Relaxed point defects in ZnInON (Pca21)

Each is one defect in a periodic cell, named by the atoms that it adds and removes. Nearby atoms may have rearranged, and its site needn't be the most stable one. Unless it was free, the lattice is the bulk crystal's, which may come from another functional.

O in place of one In atom (In15N16O17Zn16, charge -2, atomic moments summing to 0.8 μB), loosely relaxed in r2SCAN:
64
Lattice="-5.875 -6.8174 5.4636 5.875 -6.8174 5.4636 -5.875 6.8174 5.4636" pbc="T T T"
O -0.541 -0.791 0.712
Zn -0.487 -0.812 2.747
N 0.443 -2.452 3.322
N -2.5 2.494 3.303
O -2.371 -0.705 3.447
Zn -5.325 -6.152 5.44
Zn 0.495 -5.945 5.438
In -2.52 -4.283 5.486
In 3.376 -4.278 5.523
In 0.452 -2.492 5.455
Zn -2.487 -0.828 5.492
Zn -5.389 0.762 5.508
In -2.425 2.514 5.456
In -5.398 4.279 5.481
N -6.236 -4.504 6.05
O -0.608 -7.418 6.104
N -0.426 -4.325 6.061
N -3.281 -2.458 6.106
O -0.534 -0.741 6.135
N -6.272 2.462 6.068
O -3.483 -6.077 6.167
O 2.408 -6.067 6.164
O -3.467 0.789 6.162
O -6.527 -0.561 6.288
N 0.434 -9.167 8.084
In -3.372 -9.318 8.207
Zn -0.528 -7.541 8.224
Zn -3.447 -5.963 8.203
Zn 2.433 -5.973 8.21
In -0.502 -4.265 8.183
In -6.307 -4.164 8.232
In -3.495 -2.472 8.181
Zn -6.332 -0.842 8.18
Zn -0.515 -0.815 8.161
Zn -3.393 0.882 8.196
In -6.347 2.504 8.189
In 2.488 -9.303 8.264
O -5.361 -6.01 8.846
N -2.537 -4.328 8.794
N 0.409 -2.435 8.815
N -8.377 2.463 8.819
O -2.418 -7.538 8.909
O 0.542 -5.994 8.906
O -8.296 -0.734 8.883
O -2.393 -0.72 8.874
O -5.282 0.797 8.886
N -2.474 2.494 8.868
N -5.454 -2.4 9.019
O 0.201 -10.38 10.686
Zn -5.393 -5.958 10.914
In -2.445 -4.318 10.924
Zn -8.307 -0.827 10.903
Zn -2.438 -0.837 10.901
Zn -2.367 -7.66 10.975
In -5.39 -2.474 11.243
N -3.382 -9.257 11.545
N -9.224 -2.461 11.533
N -3.234 -2.473 11.549
O -3.508 -6.054 11.6
N -6.328 -4.414 11.595
Zn -3.423 -5.969 13.623
In -3.429 -9.293 13.675
In -6.273 -4.235 13.803
O -5.319 -6.089 14.36

N in place of one Zn atom (In16N17O16Zn15, charge +1), loosely relaxed in r2SCAN:
64
Lattice="-5.875 -6.8174 5.4636 5.875 -6.8174 5.4636 -5.875 6.8174 5.4636" pbc="T T T"
O -0.727 -0.9 0.83
Zn -0.504 -0.869 2.764
N -2.549 2.433 3.304
N 0.46 -2.475 3.387
O -2.43 -0.772 3.455
In 3.115 -4.329 5.373
In -5.241 -2.218 5.37
Zn -5.403 0.9 5.445
Zn 0.439 -5.99 5.46
In -2.42 -4.34 5.46
In 0.479 -2.487 5.499
Zn -2.41 -0.838 5.467
In -2.592 2.505 5.481
In -5.439 4.419 5.475
N -5.572 -5.675 5.562
N -6.089 -4.74 5.961
O 2.372 -6.096 6.145
N -0.372 -4.33 6.095
N -3.327 -2.491 6.089
O -0.55 -0.768 6.138
N -6.268 2.511 6.077
O -0.534 -7.572 6.151
O -6.416 -0.716 6.153
O -3.506 0.714 6.151
O -3.231 -6.042 6.276
In 2.493 -9.356 8.179
In -3.413 -9.285 8.175
Zn -0.515 -7.642 8.167
Zn -3.389 -5.972 8.21
Zn 2.422 -6.033 8.189
In -0.461 -4.299 8.221
In -3.385 -2.534 8.219
Zn -6.388 -0.813 8.195
Zn -0.491 -0.82 8.21
Zn -3.436 0.802 8.181
In -6.313 2.524 8.2
In -6.339 -4.363 8.7
N -5.453 -2.469 8.733
N 0.405 -9.305 8.783
N -2.491 -4.34 8.846
N 0.432 -2.451 8.805
N -8.354 2.462 8.799
N -2.498 2.463 8.765
O -2.369 -7.585 8.901
O -5.29 -6.125 8.929
O 0.538 -6.088 8.888
O -2.408 -0.761 8.883
O -8.255 -0.75 8.891
O -5.321 0.74 8.892
Zn -2.435 -7.642 10.9
In -5.408 -2.453 10.912
Zn -2.47 -0.878 10.919
Zn -8.347 -0.797 10.935
Zn -5.322 -6.029 11.042
In -2.437 -4.302 10.961
N -6.354 -4.339 11.343
N -3.413 -2.496 11.532
N -9.256 -2.445 11.52
N -3.303 -9.281 11.561
O -3.425 -6.078 11.598
In -6.356 -4.303 13.532
In -3.402 -9.309 13.694
Zn -3.422 -5.978 13.669
O -5.338 -6.027 13.941

N in place of one Zn atom (In16N17O16Zn15, charge +3), loosely relaxed in r2SCAN:
64
Lattice="-5.875 -6.8174 5.4636 5.875 -6.8174 5.4636 -5.875 6.8174 5.4636" pbc="T T T"
O -0.124 -0.267 0.523
Zn -0.515 -0.871 3.159
N -2.546 2.441 3.315
N 0.444 -2.508 3.371
O -2.427 -0.76 3.452
Zn 0.424 -5.978 5.444
In 3.298 -4.357 5.421
In -5.3 -2.286 5.366
In -5.325 4.22 5.401
In -2.519 -4.34 5.452
In 0.479 -2.576 5.518
Zn -2.441 -0.831 5.515
Zn -5.413 0.865 5.461
In -2.537 2.487 5.494
N -5.532 -5.912 5.953
N -5.994 -4.812 5.993
O 2.378 -6.085 6.148
N -0.482 -4.381 6.089
N -3.365 -2.484 6.073
O -0.538 -0.803 6.102
N -6.32 2.494 6.084
O -0.616 -7.532 6.154
O -3.661 -6.055 6.198
O -6.435 -0.739 6.162
O -3.515 0.73 6.159
In 2.477 -9.351 8.203
In -3.401 -9.327 8.224
Zn -0.533 -7.638 8.181
Zn 2.411 -6.015 8.21
In -0.498 -4.342 8.211
In -3.415 -2.543 8.187
Zn -6.398 -0.816 8.205
Zn -0.475 -0.837 8.19
Zn -3.446 0.825 8.18
In -6.358 2.493 8.212
Zn -3.442 -6.004 8.256
In -6.336 -4.312 8.704
N 0.39 -9.302 8.761
N -2.535 -4.366 8.808
N 0.423 -2.49 8.773
N -5.445 -2.433 8.798
O -2.402 -0.766 8.847
N -2.477 2.442 8.792
N -8.393 2.451 8.803
O -2.404 -7.576 8.883
O -5.32 -6.104 8.947
O 0.531 -6.092 8.9
O -8.277 -0.757 8.902
O -5.326 0.744 8.892
Zn -2.711 -0.836 10.761
Zn -2.447 -7.651 10.905
In -2.481 -4.308 10.93
Zn -8.389 -0.824 10.905
In -5.421 -2.423 10.973
Zn -5.323 -6.03 11.086
N -6.313 -4.331 11.373
N -3.299 -9.324 11.53
N -3.358 -2.452 11.548
O -3.428 -6.081 11.603
N -9.232 -2.464 11.563
In -6.332 -4.342 13.573
In -3.39 -9.317 13.656
Zn -3.444 -5.994 13.663
O -5.339 -6.068 14.055

N in place of one Zn atom (In16N17O16Zn15, charge -1), loosely relaxed in r2SCAN:
64
Lattice="-5.875 -6.8174 5.4636 5.875 -6.8174 5.4636 -5.875 6.8174 5.4636" pbc="T T T"
O -0.829 -1 0.915
Zn -0.536 -0.801 2.83
N -2.574 2.507 3.313
N 0.453 -2.437 3.374
N 3.4 -4.325 3.47
O -2.489 -0.729 3.474
N -5.035 -6.433 5.241
In -2.549 2.528 5.438
Zn 0.498 -5.941 5.514
In -2.434 -4.297 5.502
In 0.495 -2.488 5.484
Zn -2.557 -0.85 5.479
Zn -5.392 0.854 5.493
In -5.442 4.412 5.545
In 3.513 -4.207 5.609
In -5.543 -2.568 5.586
O -0.661 -0.807 6.048
N -0.385 -4.298 6.118
N -3.473 -2.502 6.08
N -6.273 2.49 6.101
O -0.459 -7.566 6.198
O 2.42 -5.98 6.159
O -6.418 -0.711 6.194
O -3.503 0.772 6.224
O -3.031 -6.032 6.41
In -6.419 -4.265 8.099
Zn -0.554 -0.855 8.118
In -3.391 -9.31 8.234
Zn -0.502 -7.662 8.233
Zn 2.406 -5.968 8.195
In -0.481 -4.277 8.243
In -3.434 -2.49 8.215
Zn -6.383 -0.77 8.229
In -6.347 2.563 8.222
In 2.407 -9.319 8.256
Zn -3.442 -5.931 8.309
Zn -3.429 0.89 8.278
N -5.494 -2.443 8.76
N -8.393 2.482 8.828
N 0.362 -9.319 8.913
O -2.385 -7.566 8.93
O 0.521 -6.061 8.913
O -5.392 -5.968 8.858
N -2.507 -4.273 8.868
N 0.381 -2.415 8.866
O -8.27 -0.694 8.934
O -2.426 -0.732 8.904
O -5.338 0.794 8.931
N 0.392 -12.246 10.461
Zn -2.43 -7.615 10.933
In -5.455 -2.513 10.886
In -2.44 -4.211 10.978
Zn -8.27 -0.804 11.013
Zn -2.533 -0.833 10.968
Zn -5.409 -5.972 11.143
O -3.41 -6.011 11.503
N -6.407 -4.29 11.462
N -3.366 -9.205 11.6
N -3.478 -2.459 11.591
N -9.247 -2.437 11.563
O -5.327 -6.086 13.456
Zn -3.394 -5.948 13.569
In -6.378 -4.293 13.595
In -3.46 -9.237 13.726

N in place of one Zn atom (In16N17O16Zn15, charge +2, atomic moments summing to 0.8 μB), loosely relaxed in r2SCAN:
64
Lattice="-5.875 -6.8174 5.4636 5.875 -6.8174 5.4636 -5.875 6.8174 5.4636" pbc="T T T"
O -0.491 -0.23 0.549
Zn -0.51 -0.834 3.055
N 0.44 -2.475 3.331
N -2.555 2.448 3.306
O -2.421 -0.75 3.437
In 3.255 -4.356 5.445
In -5.345 -2.477 5.432
In -5.355 4.324 5.447
Zn 0.427 -5.988 5.458
In -2.463 -4.362 5.458
In 0.478 -2.533 5.483
Zn -2.472 -0.846 5.491
Zn -5.407 0.832 5.465
In -2.545 2.499 5.474
N -5.751 -5.881 5.83
N -6.287 -4.766 6.008
N -0.417 -4.349 6.093
N -3.36 -2.512 6.061
O -6.404 -0.797 6.148
O -0.561 -0.785 6.101
N -6.274 2.502 6.075
O -0.529 -7.584 6.167
O 2.34 -6.094 6.156
O -3.503 0.734 6.159
O -3.325 -6.08 6.268
In 2.469 -9.354 8.224
In -3.387 -9.311 8.211
Zn -0.5 -7.664 8.203
Zn -3.396 -5.997 8.231
Zn 2.4 -6.012 8.198
In -0.477 -4.324 8.221
In -3.382 -2.55 8.181
Zn -6.38 -0.831 8.189
Zn -0.489 -0.83 8.176
Zn -3.445 0.826 8.183
In -6.337 2.495 8.202
In -6.348 -4.337 8.588
N 0.397 -9.332 8.801
N -2.506 -4.356 8.844
N -5.433 -2.469 8.755
N 0.411 -2.46 8.808
N -8.369 2.454 8.799
N -2.503 2.454 8.804
O -2.374 -7.587 8.91
O -5.297 -6.091 8.933
O 0.532 -6.089 8.902
O -8.252 -0.758 8.9
O -2.409 -0.764 8.857
O -5.33 0.734 8.891
Zn -2.609 -0.811 10.817
Zn -2.432 -7.656 10.922
In -5.372 -2.465 10.932
Zn -8.316 -0.817 10.936
In -2.449 -4.314 10.958
Zn -5.33 -6.016 11.056
N -6.322 -4.332 11.389
N -3.325 -9.304 11.543
N -9.229 -2.452 11.549
O -3.432 -6.081 11.618
N -3.325 -2.448 11.558
In -6.355 -4.341 13.574
In -3.412 -9.296 13.674
Zn -3.443 -5.99 13.693
O -5.349 -6.063 14.073

N in place of one In atom (In15N17O16Zn16, charge +2), loosely relaxed in r2SCAN:
64
Lattice="-5.875 -6.8174 5.4636 5.875 -6.8174 5.4636 -5.875 6.8174 5.4636" pbc="T T T"
O -0.588 -0.656 0.687
Zn -0.526 -0.809 2.743
N 0.393 -2.455 3.316
N -2.435 2.472 3.26
O -2.449 -0.758 3.438
N -5.016 -3.193 5.274
Zn -5.302 -6.067 5.412
In -2.406 -4.489 5.449
In 0.469 -2.508 5.449
Zn -2.609 -0.837 5.411
In -2.458 2.483 5.431
Zn 0.548 -5.93 5.466
In 3.494 -4.18 5.469
Zn -5.431 0.814 5.502
In -5.422 4.36 5.493
N -5.88 -4.088 5.917
N -3.866 -2.767 5.881
N -6.339 2.519 6.018
O 2.486 -5.98 6.109
N -0.435 -4.332 6.132
O -0.707 -0.819 6.114
O -0.519 -7.535 6.23
O -3.482 -6.144 6.193
O -6.492 -0.61 6.2
O -3.5 0.738 6.161
Zn 2.465 -5.96 8.144
In -3.552 -2.542 8.131
Zn -6.379 -0.791 8.113
In -3.433 -9.347 8.184
Zn -0.665 -7.321 8.173
Zn -3.485 -5.993 8.239
In -6.27 -4.206 8.151
Zn -0.553 -0.878 8.157
Zn -3.446 0.832 8.219
In -6.345 2.493 8.15
In 2.512 -9.367 8.29
In -0.487 -4.237 8.269
N -2.57 -4.323 8.772
N 0.435 -2.428 8.828
O -2.468 -0.837 8.817
N -8.383 2.404 8.81
N -2.508 2.462 8.838
O -2.418 -7.592 8.897
O -5.393 -6.017 8.871
O 0.576 -6.046 8.878
N -5.501 -2.39 8.867
O -8.274 -0.741 8.916
O -5.326 0.784 8.918
N 0.65 -9.717 9.502
Zn -5.464 -6 10.936
In -2.526 -4.292 10.935
Zn -8.294 -0.889 10.916
Zn -2.494 -0.837 10.904
Zn -2.389 -7.637 10.984
In -5.426 -2.487 10.966
N -9.234 -2.503 11.521
N -3.37 -9.248 11.553
O -3.565 -6.053 11.583
N -6.305 -4.329 11.615
N -3.413 -2.437 11.643
Zn -3.44 -6.028 13.605
In -3.406 -9.301 13.683
In -6.371 -4.396 13.72
O -5.346 -6.129 14.346

N in place of one In atom (In15N17O16Zn16, charge +3, atomic moments summing to 0.8 μB), loosely relaxed in r2SCAN:
64
Lattice="-5.875 -6.8174 5.4636 5.875 -6.8174 5.4636 -5.875 6.8174 5.4636" pbc="T T T"
O -0.58 -0.678 0.683
Zn -0.532 -0.811 2.737
N 0.4 -2.452 3.309
N -2.434 2.47 3.258
O -2.45 -0.76 3.433
N -5.016 -3.194 5.275
Zn -5.302 -6.068 5.418
In -2.407 -4.492 5.444
In 0.468 -2.503 5.443
Zn -2.609 -0.857 5.406
In -2.448 2.471 5.427
Zn 0.56 -5.932 5.472
In 3.506 -4.186 5.463
Zn -5.394 0.833 5.475
In -5.408 4.356 5.486
N -5.881 -4.083 5.921
N -3.867 -2.767 5.881
N -6.349 2.485 6.032
O 2.494 -5.98 6.106
N -0.427 -4.334 6.12
O -0.709 -0.823 6.115
O -0.518 -7.539 6.228
O -3.476 -6.148 6.194
O -6.551 -0.493 6.244
O -3.505 0.727 6.155
Zn 2.469 -5.963 8.139
In -3.544 -2.541 8.125
In -3.421 -9.349 8.185
Zn -0.671 -7.315 8.161
Zn -3.486 -5.996 8.234
In -6.269 -4.213 8.153
Zn -0.554 -0.877 8.159
Zn -6.379 -0.772 8.159
Zn -3.434 0.828 8.22
In -6.344 2.496 8.174
In 2.509 -9.366 8.288
In -0.493 -4.236 8.251
N -2.573 -4.327 8.772
N 0.432 -2.434 8.828
O -2.467 -0.839 8.814
N -8.384 2.401 8.804
N -2.504 2.461 8.833
O -2.414 -7.589 8.917
O -5.394 -6.021 8.869
O 0.571 -6.043 8.887
N -5.501 -2.381 8.854
O -8.273 -0.741 8.916
O -5.323 0.78 8.918
N 0.649 -9.718 9.504
Zn -5.478 -6.01 10.928
In -2.543 -4.293 10.93
Zn -8.301 -0.893 10.92
Zn -2.484 -0.836 10.897
Zn -2.431 -7.616 10.986
In -5.425 -2.484 10.962
N -9.229 -2.518 11.523
N -3.361 -9.244 11.556
O -3.577 -6.058 11.59
N -6.294 -4.328 11.608
N -3.407 -2.437 11.635
Zn -3.451 -6.03 13.617
In -3.404 -9.308 13.692
In -6.367 -4.399 13.716
O -5.348 -6.131 14.349

N in place of one In atom (In15N17O16Zn16, charge -1, atomic moments summing to 0.7 μB), loosely relaxed in r2SCAN:
64
Lattice="-5.875 -6.8174 5.4636 5.875 -6.8174 5.4636 -5.875 6.8174 5.4636" pbc="T T T"
O -0.538 -0.629 0.661
Zn -0.506 -0.802 2.711
N -2.445 2.478 3.239
N 0.392 -2.451 3.34
O -2.389 -0.719 3.423
Zn -5.292 -5.979 5.335
In 3.315 -4.298 5.414
In -2.457 2.526 5.4
Zn 0.507 -6.057 5.521
In -2.397 -4.38 5.494
In 0.415 -2.519 5.479
Zn -2.419 -0.791 5.478
Zn -5.391 0.848 5.511
In -5.402 4.387 5.462
N -3.154 -2.495 5.933
N -0.352 -4.419 6.131
O -0.498 -0.699 6.133
O -3.463 0.787 6.145
N -6.283 2.571 6.055
O -3.487 -6.096 6.184
O 2.446 -6.082 6.153
O -0.508 -7.647 6.323
O -6.67 -0.302 6.343
In -6.298 -4.179 8.018
In -3.431 -2.517 8.001
Zn -6.357 -0.838 8.138
In -3.44 -9.343 8.189
Zn -3.422 -5.978 8.236
Zn 2.459 -5.985 8.184
Zn -0.536 -0.917 8.156
Zn -3.473 0.771 8.199
In -6.345 2.477 8.182
In -0.487 -4.354 8.257
Zn -0.486 -7.725 8.403
In 2.433 -9.361 8.515
O -5.374 -5.976 8.778
N -2.541 -4.328 8.848
N 0.427 -2.502 8.796
N -5.412 -2.43 8.805
N -8.384 2.384 8.826
N -2.567 2.423 8.773
O -2.404 -7.599 8.899
O 0.575 -6.136 8.922
O -8.272 -0.787 8.948
O -2.413 -0.8 8.905
O -5.326 0.743 8.959
N 0.154 -9.592 9.338
N -0.03 -9.718 10.642
Zn -5.39 -5.944 10.848
In -5.357 -2.522 10.932
Zn -2.422 -7.643 10.969
In -2.478 -4.27 10.997
Zn -8.27 -0.853 10.972
Zn -2.467 -0.906 10.966
N -0.269 -10.945 11.165
N -3.387 -9.277 11.514
N -6.314 -4.333 11.537
N -9.233 -2.47 11.525
O -3.552 -6.03 11.579
N -3.406 -2.461 11.777
In -3.416 -9.312 13.647
Zn -3.39 -6.044 13.598
In -6.401 -4.496 13.639
O -5.303 -6.192 14.279

Zn in place of one O atom (In16N16O15Zn17, charge +2), relaxed in r2SCAN:
64
Lattice="-5.875 -6.8174 5.4636 5.875 -6.8174 5.4636 -5.875 6.8174 5.4636" pbc="T T T"
Zn -1.021 -1.202 2.313
N -2.458 2.436 3.315
N 0.418 -2.173 3.36
O -2.53 -0.798 3.407
Zn -5.37 -5.973 5.416
In -2.462 -4.249 5.421
In -2.464 2.503 5.441
In -5.342 4.298 5.364
Zn 0.496 -5.971 5.458
In 3.412 -4.319 5.529
Zn -2.458 -0.823 5.462
Zn -5.379 0.86 5.479
In -5.436 -2.505 5.569
In 0.495 -2.487 5.556
N -0.425 -4.328 6.024
O -3.451 -6.048 6.096
N -6.286 -4.394 6.115
N -3.367 -2.449 6.072
O -0.539 -0.703 6.141
O -3.474 0.762 6.136
N -6.248 2.524 6.116
O -0.532 -7.541 6.179
O 2.374 -6.068 6.161
O -6.416 -0.708 6.174
Zn -3.103 -5.862 8.013
In 2.279 -9.378 8.216
In -3.385 -9.336 8.162
Zn -0.492 -7.62 8.209
Zn 2.402 -5.964 8.193
In -0.41 -4.269 8.166
In -3.407 -2.504 8.191
Zn -6.344 -0.825 8.201
Zn -0.502 -0.82 8.225
Zn -3.454 0.846 8.159
In -6.314 2.557 8.236
In -6.247 -4.47 8.261
N 0.503 -2.431 8.713
N -2.429 -4.282 8.848
N -5.462 -2.509 8.782
O -2.405 -0.731 8.835
N -8.37 2.518 8.769
N 0.302 -9.267 8.905
O -2.466 -7.523 8.878
O 0.52 -6.038 8.9
O -8.231 -0.734 8.898
O -5.344 0.781 8.885
N -2.6 2.468 8.862
Zn -5.124 -6.975 9.078
Zn -2.551 -0.813 10.824
Zn -2.407 -7.628 10.934
In -5.415 -2.478 10.912
Zn -8.277 -0.841 10.912
In -2.421 -4.267 10.98
Zn -5.353 -5.87 11.362
O -0.587 -0.782 11.431
N -3.328 -9.255 11.518
N -9.216 -2.457 11.515
O -3.439 -6.043 11.649
N -6.335 -4.266 11.617
N -3.377 -2.444 11.559
In -3.302 -9.32 13.649
Zn -3.379 -5.978 13.711
In -6.44 -4.277 13.749
O -5.322 -6.032 14.306

Zn in place of one O atom (In16N16O15Zn17, charge +4), loosely relaxed in r2SCAN:
64
Lattice="-5.875 -6.8174 5.4636 5.875 -6.8174 5.4636 -5.875 6.8174 5.4636" pbc="T T T"
O -0.586 -0.726 0.631
Zn -0.74 -1.025 2.539
N -2.557 2.489 3.272
O -2.441 -0.723 3.393
N 0.536 -2.139 3.479
Zn -5.439 -5.956 5.426
In -2.503 -4.298 5.363
In 3.324 -4.278 5.442
Zn -2.479 -0.807 5.43
In -2.496 2.509 5.396
In -5.452 4.343 5.36
Zn 0.486 -6.017 5.454
In -5.316 -2.478 5.459
Zn -5.337 0.92 5.464
In 0.306 -2.618 5.674
O -3.513 -6.078 6.035
N -6.336 -4.304 6.009
O 2.366 -6.044 6.134
N -0.515 -4.457 6.088
N -3.301 -2.47 6.068
O -3.462 0.773 6.123
N -6.298 2.527 6.088
O -0.587 -7.565 6.157
O -6.248 -0.701 6.219
O -0.578 -0.741 6.159
Zn -3.06 -5.93 7.893
In -3.383 -9.404 8.014
Zn 2.393 -5.966 8.148
In -6.48 -4.033 8.08
Zn -3.437 0.829 8.145
In 2.392 -9.297 8.154
Zn -0.476 -7.622 8.178
In -0.502 -4.343 8.224
In -3.395 -2.505 8.19
Zn -0.572 -0.795 8.238
In -6.306 2.586 8.205
Zn -6.304 -0.739 8.258
N 0.359 -2.457 8.695
N -8.373 2.519 8.702
N 0.393 -9.235 8.824
N -2.561 -4.367 8.839
N -5.43 -2.405 8.813
O -8.256 -0.727 8.803
N -2.577 2.471 8.795
O -2.482 -7.575 8.854
O 0.525 -6.055 8.903
O -2.434 -0.735 8.874
O -5.32 0.852 8.894
Zn -4.197 -7.549 9.929
Zn -8.3 -0.849 10.838
In -5.408 -2.476 10.933
Zn -2.521 -0.808 10.882
In -2.484 -4.317 10.966
Zn -2.152 -7.757 11.203
O -3.561 -6.188 11.414
N -9.285 -2.45 11.396
N -3.436 -9.192 11.485
Zn -5.512 -5.885 11.469
N -3.372 -2.463 11.508
N -6.381 -4.245 11.582
In -3.462 -9.277 13.657
Zn -3.42 -5.964 13.719
In -6.412 -4.227 13.746
O -5.338 -6.025 14.278

Zn in place of one O atom (In16N16O15Zn17, charge +3, atomic moments summing to 0.7 μB), loosely relaxed in r2SCAN:
64
Lattice="-5.875 -6.8174 5.4636 5.875 -6.8174 5.4636 -5.875 6.8174 5.4636" pbc="T T T"
O -0.579 -0.745 0.597
Zn -0.821 -1.004 2.498
N -2.496 2.428 3.318
N 0.487 -2.184 3.407
O -2.487 -0.763 3.415
Zn -5.385 -5.973 5.411
In -2.467 -4.234 5.354
In -2.496 2.485 5.44
In -5.395 4.324 5.397
Zn 0.477 -5.981 5.454
In 3.393 -4.34 5.513
In -5.41 -2.491 5.53
Zn -2.472 -0.828 5.463
Zn -5.382 0.87 5.477
In 0.47 -2.528 5.592
O -3.452 -6.05 6.02
N -0.461 -4.356 6.043
N -6.289 -4.376 6.089
N -3.363 -2.461 6.074
O -3.489 0.75 6.148
N -6.274 2.52 6.099
O -0.567 -7.544 6.182
O 2.355 -6.078 6.16
O -6.404 -0.711 6.167
O -0.566 -0.743 6.171
Zn -3.035 -5.801 7.86
In -3.365 -9.41 8.112
In 2.33 -9.317 8.178
Zn -0.493 -7.615 8.195
Zn 2.383 -5.978 8.181
In -6.338 -4.301 8.205
In -0.433 -4.276 8.185
In -3.408 -2.49 8.196
Zn -6.349 -0.791 8.196
Zn -0.523 -0.824 8.241
Zn -3.452 0.818 8.172
In -6.317 2.571 8.213
N 0.464 -2.441 8.74
N -8.384 2.525 8.706
N -5.458 -2.456 8.79
N -2.566 2.438 8.849
N 0.329 -9.247 8.871
O -2.587 -7.51 8.886
O 0.5 -6.043 8.9
N -2.472 -4.3 8.853
O -8.25 -0.729 8.859
O -2.405 -0.741 8.872
O -5.347 0.804 8.884
Zn -4.596 -7.124 9.318
In -5.428 -2.469 10.915
Zn -8.287 -0.856 10.871
Zn -2.522 -0.825 10.877
Zn -2.368 -7.693 11
In -2.458 -4.292 10.989
Zn -5.455 -5.901 11.382
N -3.344 -9.288 11.54
O -3.512 -6.103 11.549
N -9.24 -2.462 11.481
N -3.397 -2.457 11.526
N -6.361 -4.265 11.591
In -3.346 -9.32 13.669
Zn -3.402 -5.979 13.681
In -6.405 -4.269 13.743
O -5.323 -6.037 14.294

Zn in place of one N atom (In16N15O16Zn17, charge +1), loosely relaxed in r2SCAN:
64
Lattice="-5.875 -6.8174 5.4636 5.875 -6.8174 5.4636 -5.875 6.8174 5.4636" pbc="T T T"
O -0.557 -0.757 0.674
Zn -0.507 -0.846 2.699
N 0.435 -2.46 3.282
N -2.341 2.636 3.34
O -2.374 -0.696 3.433
Zn -5.375 -6.043 5.417
In -5.365 -2.507 5.396
In 0.423 -2.491 5.4
Zn -5.366 0.872 5.43
Zn 0.53 -5.941 5.516
In -2.469 -4.319 5.495
In 3.403 -4.312 5.451
Zn -2.433 -0.851 5.477
In -5.388 4.294 5.503
In -2.46 2.427 5.555
N -6.281 -4.362 5.957
N -0.422 -4.322 6.064
N -3.359 -2.469 6.065
O -6.406 -0.765 6.114
N -6.305 2.45 6.092
O -3.505 -6.071 6.172
O 2.43 -6.053 6.189
O -0.548 -0.755 6.164
O -3.499 0.713 6.159
O -0.542 -7.437 6.275
Zn -6.436 -0.521 8.029
In -6.091 -4.398 8.054
In -3.385 -9.345 8.204
In 2.527 -9.303 8.233
Zn -3.396 -6.037 8.217
Zn 2.531 -5.901 8.211
In -0.513 -4.32 8.192
In -3.592 -2.602 8.208
Zn -0.593 -0.882 8.19
Zn -3.418 0.792 8.2
In -6.357 2.53 8.212
Zn -0.452 -7.584 8.278
N 0.443 -9.285 8.727
N -2.536 -4.384 8.803
N 0.345 -2.482 8.846
O -8.28 -0.783 8.833
N -2.516 2.43 8.789
N -8.397 2.45 8.823
O -2.36 -7.597 8.896
O -5.301 -6.14 8.901
O 0.64 -6.011 8.896
O -2.491 -0.838 8.872
O -5.316 0.75 8.914
Zn -7.196 -2.459 9.429
Zn -2.458 -7.649 10.908
Zn -5.361 -6.011 10.944
In -2.46 -4.312 10.919
Zn -2.447 -0.835 10.904
Zn -8.305 -0.78 11.052
In -5.414 -2.47 11.226
N -3.395 -9.286 11.451
N -9.193 -2.481 11.52
N -3.352 -2.464 11.548
O -3.463 -6.078 11.619
N -6.284 -4.416 11.595
In -3.614 -9.312 13.527
Zn -3.484 -5.946 13.633
In -6.338 -4.362 13.725
O -5.345 -6.142 14.337

Zn in place of one N atom (In16N15O16Zn17, charge +3), loosely relaxed in r2SCAN:
64
Lattice="-5.875 -6.8174 5.4636 5.875 -6.8174 5.4636 -5.875 6.8174 5.4636" pbc="T T T"
O -0.53 -0.815 0.722
Zn -0.471 -0.776 2.752
N -2.435 2.478 3.308
N 0.488 -2.383 3.375
O -2.355 -0.745 3.488
In -5.39 -2.537 5.333
Zn -5.244 0.845 5.307
In -2.423 2.464 5.434
Zn -5.386 -6.043 5.542
Zn 0.56 -5.973 5.512
In 0.507 -2.487 5.509
Zn -2.41 -0.865 5.536
In -2.497 -4.328 5.555
In 3.414 -4.322 5.551
In -5.43 4.197 5.551
N -0.413 -4.361 6.004
N -6.252 -4.341 6.082
N -3.414 -2.471 6.107
O -3.448 0.738 6.139
O -3.471 -6.115 6.16
O 2.421 -6.113 6.159
O -0.525 -0.783 6.223
N -6.315 2.249 6.247
Zn -6.957 0.243 7.359
In -0.473 -4.288 8.144
In -3.374 -9.376 8.163
Zn -0.473 -7.63 8.225
Zn -3.432 -5.996 8.187
Zn 2.523 -5.996 8.184
In -6.275 -4.251 8.218
In -3.514 -2.521 8.247
Zn -3.453 0.792 8.166
In 2.622 -9.34 8.274
Zn -0.523 -0.926 8.254
In -6.288 2.612 8.408
N 0.456 -9.355 8.593
O -2.374 -7.588 8.78
O 0.585 -6.051 8.776
N -2.526 -4.346 8.785
O -8.011 -0.79 8.805
O -5.405 0.569 8.814
O -5.307 -6.016 8.916
N 0.442 -2.521 8.885
O -2.444 -0.796 8.883
N -8.359 2.406 8.88
N -2.58 2.411 8.881
Zn -6.051 -1.343 9.168
Zn -2.515 -7.747 10.762
In -2.421 -4.357 10.909
Zn -2.41 -0.851 10.914
Zn -5.34 -6.067 10.952
Zn -8.363 -0.862 10.957
O -0.551 -7.572 11.267
O -6.37 -0.832 11.4
In -5.311 -2.67 11.53
N -9.225 -2.529 11.499
N -3.348 -9.293 11.585
N -6.3 -4.486 11.6
N -3.239 -2.508 11.58
O -3.397 -6.123 11.674
In -3.397 -9.315 13.706
Zn -3.549 -5.916 13.702
In -6.437 -4.471 13.747
O -5.342 -6.154 14.421
